Relaxed point defects in Ba6Ge2O (P21/c)

Each is one defect in a periodic cell, named by the atoms that it adds and removes. Nearby atoms may have rearranged, and its site needn't be the most stable one. Unless it was free, the lattice is the bulk crystal's, which may come from another functional.

One interstitial Zn atom (Ba36Ge12O6Zn, charge +2), relaxed in r2SCAN:
55
Lattice="7.6109 8.1346 0.0055 7.6321 0 11.0248 7.5897 -8.1346 -11.0137" pbc="T T T"
Zn 10.279 -6.446 -8.505
Ge 7.731 -4.908 -8.286
Ge 11.661 -0.345 -8.32
Ba 15.402 -0.184 -8.33
Ba 10.747 -3.409 -8.022
Ba 6.099 -2.687 -6.168
Ba 12.764 1.67 -6.026
Ba 13.701 -2.669 -5.867
O 11.417 -3.909 -5.405
Ba 9.225 -5.535 -5.019
Ba 17.599 -1.597 -4.89
Ba 9.962 -1.603 -4.778
Ba 12.17 3.89 -2.852
Ba 12.18 -4.29 -2.818
Ge 7.773 -3.459 -2.771
Ge 18.832 0.628 -2.781
Ge 15.428 -3.461 -2.708
Ge 11.17 0.661 -2.743
Ba 6.8 -0.225 -2.629
Ba 14.373 -0.192 -2.621
Ba 8.995 2.449 -0.669
Ba 17.419 -1.419 -0.631
Ba 16.591 2.479 -0.638
Ba 16.608 -5.754 -0.536
Ba 9.884 -1.444 -0.546
Ba 9.781 6.707 -0.55
O 7.634 -0.021 0.049
O 15.218 -0.004 -0.006
Ba 12.961 -6.632 0.42
Ba 6.144 5.621 0.383
Ba 6.224 -2.419 0.574
Ba 12.97 1.445 0.577
Ba 5.405 1.466 0.582
Ba 13.943 -2.477 0.667
Ba 8.496 0.314 2.617
Ba 16.048 0.345 2.607
Ge 3.73 -0.621 2.728
Ge 14.983 3.523 2.72
Ge 7.364 3.604 2.713
Ge 11.677 -0.653 2.761
Ba 10.597 -3.853 2.864
Ba 10.599 4.267 2.86
Ba 5.181 1.699 4.804
Ba 12.86 1.608 4.867
Ba 13.605 5.559 4.88
O 11.441 -4.043 5.491
O 11.433 4.069 5.51
Ba 10.06 -1.623 6.094
Ba 9.194 2.618 6.101
Ba 16.783 2.633 6.082
Ba 12.146 3.817 8.077
Ge 15.363 4.663 8.225
Ba 6.841 -0.218 8.295
Ge 11.212 0.608 8.276
O 15.1 8.03 10.931

One interstitial Zn atom (Ba36Ge12O6Zn), loosely relaxed in r2SCAN:
55
Lattice="7.6109 8.1346 0.0055 7.6321 0 11.0248 7.5897 -8.1346 -11.0137" pbc="T T T"
Ba 15.549 0.119 -8.362
Ge 7.181 -4.693 -8.33
Ge 11.704 -0.533 -8.283
Ba 10.433 -3.643 -8.158
Ba 13.627 -2.694 -6.096
Ba 6.029 -2.582 -6.118
Ba 12.772 1.681 -6.084
O 11.395 -4.017 -5.505
Ba 9.197 -5.554 -5.094
Ba 17.615 -1.668 -4.978
Ba 10.042 -1.618 -4.882
Ba 12.171 -4.308 -2.904
Ge 7.817 -3.496 -2.86
Ge 18.806 0.605 -2.868
Ba 12.207 3.873 -2.871
Ge 15.415 -3.493 -2.764
Ge 11.2 0.631 -2.753
Ba 6.862 -0.289 -2.668
Ba 14.403 -0.246 -2.711
Ba 17.44 -1.436 -0.69
Ba 16.59 2.456 -0.71
Ba 9.866 -1.476 -0.578
Ba 9.113 2.448 -0.639
Ba 9.826 6.752 -0.482
Ba 16.601 -5.683 -0.448
O 22.738 -0.039 -0.05
O 15.259 0.056 -0.067
O 7.651 -0.087 0.002
Ba 5.532 1.552 0.412
Ba 12.888 -6.643 0.46
Ba 13.024 1.433 0.546
Ba 6.173 5.646 0.536
Ba 6.218 -2.454 0.592
Ba 13.798 -2.422 0.569
Zn 3.141 1.237 2.391
Ba 8.408 0.203 2.63
Ba 16.131 0.3 2.571
Ge 11.612 -0.565 2.734
Ge 7.44 3.448 2.699
Ge 15.065 3.473 2.731
Ge 4.112 -0.937 2.808
Ba 10.666 -3.785 2.857
Ba 10.664 4.105 2.862
Ba 5.24 1.632 4.848
Ba 12.879 1.579 4.878
Ba 13.694 5.473 4.944
O 11.394 -4.017 5.541
O 11.463 4 5.508
Ba 9.232 2.563 6.112
Ba 16.809 2.613 6.095
Ba 10.042 -1.646 6.177
Ba 12.198 3.785 8.118
Ge 11.286 0.579 8.303
Ge 15.426 4.652 8.303
Ba 6.819 -0.232 8.369

One interstitial Zn atom (Ba36Ge12O6Zn, charge -2, atomic moments summing to 0.7 μB), relaxed in r2SCAN:
55
Lattice="7.6109 8.1346 0.0055 7.6321 0 11.0248 7.5897 -8.1346 -11.0137" pbc="T T T"
Ba 15.935 0.076 -8.357
Ge 7.231 -5.014 -8.31
Ba 11.032 -4.063 -8.229
Ge 11.9 -0.802 -8.231
Ba 12.756 1.652 -6.169
Ba 13.731 -2.657 -6.016
O 11.538 -4.162 -5.484
Ba 9.109 -5.398 -5.151
Ba 10.037 -1.618 -5.11
Ba 17.605 -1.619 -4.779
Ba 12.171 -4.286 -2.863
Ba 12.216 3.871 -2.934
Ge 7.823 -3.418 -2.829
Ge 11.223 0.635 -2.801
Ge 15.426 -3.455 -2.703
Ba 6.898 -0.199 -2.692
Ba 14.44 -0.208 -2.653
Ge 18.841 0.623 -2.736
Ba 16.615 2.441 -0.717
Ba 2.285 -1.398 -0.607
Ba 9.868 -1.397 -0.618
Ba 9.085 2.464 -0.587
Ba 16.52 -5.63 -0.451
Ba 17.463 -1.485 -0.464
O 15.245 0.127 -0.071
O 0.049 -0.028 -0.049
O 7.648 0.034 -0.035
Ba 5.414 1.445 0.499
Ba 6.235 -2.409 0.553
Ba 13.84 -2.321 0.623
Ba 20.54 1.402 0.592
Ba 13.046 1.526 0.609
Ba 6.319 5.695 0.553
Ba 8.314 0.273 2.645
Ba 16.299 0.418 2.596
Ge 4.054 -0.528 2.732
Ge 11.505 -0.5 2.716
Ge 7.459 3.479 2.747
Ba 10.572 -3.722 2.847
Ge 14.946 3.611 2.765
Zn 15.939 -2.791 2.935
Ba 10.663 4.362 2.887
Ba 12.859 1.688 4.823
Ba 13.598 -2.433 4.951
Ba 5.245 1.591 5.005
Ba 13.613 5.593 4.953
O 11.362 -4 5.468
O 11.423 4.104 5.531
Ba 9.979 -1.602 6.121
Ba 9.239 2.615 6.128
Ba 16.81 2.661 6.108
Ge 11.308 0.597 8.22
Ba 12.259 3.812 8.165
Ge 15.486 4.677 8.31
Ba 6.845 -0.229 8.409

One interstitial Zn atom (Ba36Ge12O6Zn, charge -4), relaxed in r2SCAN:
55
Lattice="7.6109 8.1346 0.0055 7.6321 0 11.0248 7.5897 -8.1346 -11.0137" pbc="T T T"
Ba 15.875 0.038 -8.302
Ge 7.196 -5.069 -8.223
Ba 11.037 -4.106 -8.233
Ge 11.93 -0.904 -8.205
Ba 12.611 1.652 -6.176
Ba 13.728 -2.713 -5.991
O 11.505 -4.189 -5.457
Ba 9.052 -5.405 -5.174
Ba 10.073 -1.683 -5.096
Ba 17.592 -1.667 -4.73
Ba 12.198 3.937 -2.965
Ba 12.135 -4.347 -2.819
Ge 7.82 -3.449 -2.811
Ge 11.165 0.713 -2.819
Ge 15.394 -3.471 -2.693
Ba 6.932 -0.237 -2.739
Ba 14.38 -0.213 -2.68
Ge 18.88 0.578 -2.734
Ba 16.618 2.411 -0.712
Ba 2.265 -1.361 -0.575
Ba 9.912 -1.383 -0.619
Ba 9.072 2.461 -0.614
Ba 17.422 -1.503 -0.467
Ba 16.462 -5.564 -0.347
O 15.182 0.13 -0.12
O 7.656 0 -0.046
O 7.625 8.088 -0.01
Ba 6.256 -2.413 0.534
Ba 13.802 -2.281 0.544
Ba 5.4 1.395 0.454
Ba 13.051 1.573 0.595
Ba 6.281 5.673 0.554
Ba 20.499 1.383 0.654
Ba 8.3 0.301 2.639
Ba 16.299 0.334 2.623
Zn 15.965 -2.863 2.731
Ge 4.046 -0.529 2.732
Ge 11.487 -0.45 2.697
Ge 7.467 3.475 2.749
Ba 10.52 -3.687 2.826
Ge 14.908 3.599 2.764
Ba 10.657 4.36 2.891
Ba 12.864 1.685 4.837
Ba 13.644 -2.449 4.864
Ba 5.202 1.577 5.019
Ba 13.594 5.596 4.965
O 11.326 -3.966 5.454
O 11.417 4.085 5.546
Ba 9.992 -1.603 6.095
Ba 16.778 2.681 6.089
Ba 9.237 2.598 6.155
Ge 11.326 0.567 8.212
Ba 12.253 3.773 8.182
Ge 15.453 4.706 8.302
Ba 6.868 -0.208 8.426

One interstitial Zn atom (Ba36Ge12O6Zn, charge -3, atomic moments summing to 0.3 μB), relaxed in r2SCAN:
55
Lattice="7.6109 8.1346 0.0055 7.6321 0 11.0248 7.5897 -8.1346 -11.0137" pbc="T T T"
Ge 7.216 -5.026 -8.318
Ba 15.914 0.07 -8.346
Ba 11.031 -4.064 -8.245
Ge 11.934 -0.872 -8.237
Ba 12.693 1.663 -6.196
Ba 13.732 -2.68 -6.011
O 11.545 -4.177 -5.476
Ba 9.086 -5.374 -5.19
Ba 10.065 -1.634 -5.091
Ba 17.604 -1.628 -4.764
Ba 12.217 3.882 -2.924
Ba 12.176 -4.322 -2.841
Ge 7.825 -3.412 -2.825
Ge 11.219 0.665 -2.787
Ge 15.423 -3.455 -2.708
Ba 6.91 -0.197 -2.702
Ba 14.423 -0.208 -2.664
Ge 18.861 0.605 -2.739
Ba 16.608 2.442 -0.722
Ba 2.275 -1.38 -0.611
Ba 9.886 -1.405 -0.625
Ba 9.083 2.458 -0.6
Ba 17.449 -1.478 -0.46
Ba 16.502 -5.62 -0.429
O 15.234 0.125 -0.082
O 7.658 0.022 -0.031
Ba 5.416 1.433 0.496
Ba 6.308 5.687 0.539
Ba 6.234 -2.399 0.554
Ba 13.855 -2.306 0.593
Ba 20.51 1.4 0.604
Ba 13.058 1.539 0.623
Ba 8.327 0.28 2.636
Ba 16.345 0.403 2.618
Ge 4.053 -0.521 2.735
Ge 11.519 -0.475 2.734
Ge 7.463 3.467 2.743
Ba 10.555 -3.713 2.846
Ge 14.924 3.619 2.761
Ba 10.663 4.376 2.885
Zn 15.958 -2.815 2.97
Ba 12.872 1.709 4.836
Ba 13.622 -2.428 4.945
Ba 5.228 1.593 5.017
Ba 13.615 5.593 4.961
O 11.378 -3.983 5.481
O 11.417 4.11 5.532
Ba 9.998 -1.598 6.105
Ba 9.235 2.618 6.12
Ba 16.826 2.665 6.095
Ge 11.307 0.599 8.213
Ba 12.246 3.811 8.173
Ge 15.465 4.688 8.297
Ba 6.857 -0.222 8.408
O 7.672 -0.028 10.975

One interstitial Zn atom (Ba36Ge12O6Zn, charge -1, atomic moments summing to 0.4 μB), relaxed in r2SCAN:
55
Lattice="7.6109 8.1346 0.0055 7.6321 0 11.0248 7.5897 -8.1346 -11.0137" pbc="T T T"
Ge 7.248 -5.014 -8.4
Ba 15.947 0.062 -8.384
Ba 11.058 -3.981 -8.213
Ge 11.857 -0.722 -8.232
Ba 12.81 1.671 -6.181
Ba 13.739 -2.638 -6.003
O 11.556 -4.154 -5.493
Ba 9.12 -5.386 -5.166
Ba 10.03 -1.589 -5.085
Ba 17.605 -1.599 -4.792
Ba 12.17 -4.3 -2.881
Ba 12.218 3.845 -2.897
Ge 7.816 -3.41 -2.827
Ge 11.225 0.632 -2.778
Ge 15.419 -3.458 -2.707
Ba 6.903 -0.177 -2.675
Ba 14.434 -0.204 -2.653
Ge 18.831 0.619 -2.722
Ba 16.592 2.431 -0.725
Ba 2.296 -1.418 -0.626
Ba 9.85 -1.42 -0.628
Ba 9.075 2.458 -0.587
Ba 16.549 -5.679 -0.518
Ba 17.437 -1.485 -0.472
O 0.055 -0.044 -0.069
O 15.227 0.108 -0.064
O 7.649 0.032 -0.025
Ba 5.414 1.444 0.512
Ba 20.543 1.393 0.533
Ba 6.302 5.692 0.534
Ba 6.222 -2.407 0.578
Ba 13.83 -2.351 0.608
Ba 13.033 1.522 0.617
Ba 8.356 0.279 2.636
Ba 16.302 0.43 2.585
Ge 4.051 -0.53 2.742
Ge 11.557 -0.533 2.739
Ge 7.424 3.492 2.742
Ge 14.97 3.609 2.767
Ba 10.585 -3.75 2.859
Ba 10.642 4.367 2.89
Zn 15.919 -2.843 3.072
Ba 12.873 1.7 4.83
Ba 13.615 5.597 4.947
Ba 13.559 -2.419 5.019
Ba 5.257 1.586 5.001
O 11.384 -4.005 5.49
O 11.419 4.113 5.527
Ba 9.961 -1.596 6.132
Ba 9.239 2.617 6.117
Ba 16.828 2.662 6.11
Ge 11.311 0.598 8.204
Ba 12.244 3.826 8.165
Ge 15.467 4.667 8.306
Ba 6.841 -0.24 8.391

One interstitial Zn atom (Ba36Ge12O6Zn, charge +1, atomic moments summing to 0.3 μB), loosely relaxed in r2SCAN:
55
Lattice="7.6109 8.1346 0.0055 7.6321 0 11.0248 7.5897 -8.1346 -11.0137" pbc="T T T"
Ge 7.235 -4.687 -8.316
Ge 11.705 -0.578 -8.322
Ba 15.586 0.143 -8.341
Ba 10.502 -3.719 -8.118
Ba 13.629 -2.668 -6.093
Ba 12.736 1.67 -6.121
O 11.368 -4.002 -5.525
Ba 9.176 -5.56 -5.041
Ba 17.623 -1.645 -4.989
Ba 10.008 -1.613 -4.873
Ba 12.166 -4.306 -2.911
Ba 12.226 3.853 -2.874
Ge 7.823 -3.489 -2.828
Ge 11.195 0.629 -2.769
Ge 18.811 0.603 -2.835
Ge 15.428 -3.5 -2.732
Ba 6.856 -0.291 -2.673
Ba 14.398 -0.237 -2.709
Ba 17.395 -1.422 -0.672
Ba 9.117 2.451 -0.655
Ba 16.597 2.466 -0.672
Ba 9.869 -1.463 -0.592
Ba 16.575 -5.754 -0.456
Ba 9.853 6.733 -0.489
O 15.259 0.049 -0.07
O 7.655 -0.07 0.006
O 22.748 -0.025 -0.043
Ba 5.589 1.563 0.358
Ba 12.869 -6.63 0.467
Ba 6.194 5.728 0.489
Ba 6.223 -2.454 0.608
Ba 13.805 -2.432 0.58
Ba 13.034 1.446 0.555
Zn 3.22 1.171 2.286
Ba 8.397 0.216 2.635
Ba 16.106 0.287 2.585
Ge 11.603 -0.56 2.733
Ge 7.411 3.491 2.661
Ge 15.055 3.455 2.726
Ge 4.139 -0.958 2.847
Ba 10.643 -3.794 2.869
Ba 10.676 4.092 2.87
Ba 5.245 1.628 4.846
Ba 13.648 -2.59 4.901
Ba 12.896 1.568 4.894
Ba 13.709 5.447 4.943
O 11.387 -4.02 5.542
O 11.466 3.984 5.518
Ba 9.21 2.569 6.12
Ba 16.788 2.622 6.102
Ba 10.038 -1.646 6.197
Ba 12.14 3.84 8.081
Ba 6.824 -0.234 8.34
Ge 11.261 0.622 8.308
Ge 15.38 4.652 8.321
